Relaxed structures: NiAl3 with Sb on 2 of 24 Al sites

The cell and atoms relaxed within their starting symmetry. The learned potential PET-MAD chose the sites of any additives.

The crystal (Al22Ni8Sb2), relaxed in r2SCAN:
{"group": "P-1", "cell": {"a": 8.121, "b": 8.221, "c": 8.886, "alpha": 109.34, "beta": 108.91, "gamma": 106.65}, "sites": [["Al", "2i", 0.0129, 0.1779, 0.0567], ["Al", "2i", 0.0613, 0.7358, 0.4473], ["Al", "2i", 0.0844, 0.078, 0.7547], ["Al", "2i", 0.1325, 0.4551, 0.9459], ["Al", "2i", 0.1697, 0.6666, 0.7514], ["Al", "2i", 0.2076, 0.3738, 0.4452], ["Al", "2i", 0.2727, 0.1219, 0.5537], ["Al", "2i", 0.3737, 0.05, 0.0518], ["Al", "2i", 0.411, 0.418, 0.2517], ["Al", "2i", 0.4242, 0.745, 0.5557], ["Al", "2i", 0.4748, 0.3192, 0.9478], ["Ni", "2i", 0.148, 0.5162, 0.2473], ["Ni", "2i", 0.2234, 0.0874, 0.253], ["Ni", "2i", 0.2878, 0.4205, 0.7528], ["Ni", "2i", 0.3318, 0.9642, 0.7478], ["Sb", "2i", 0.3445, 0.8306, 0.2552]]}
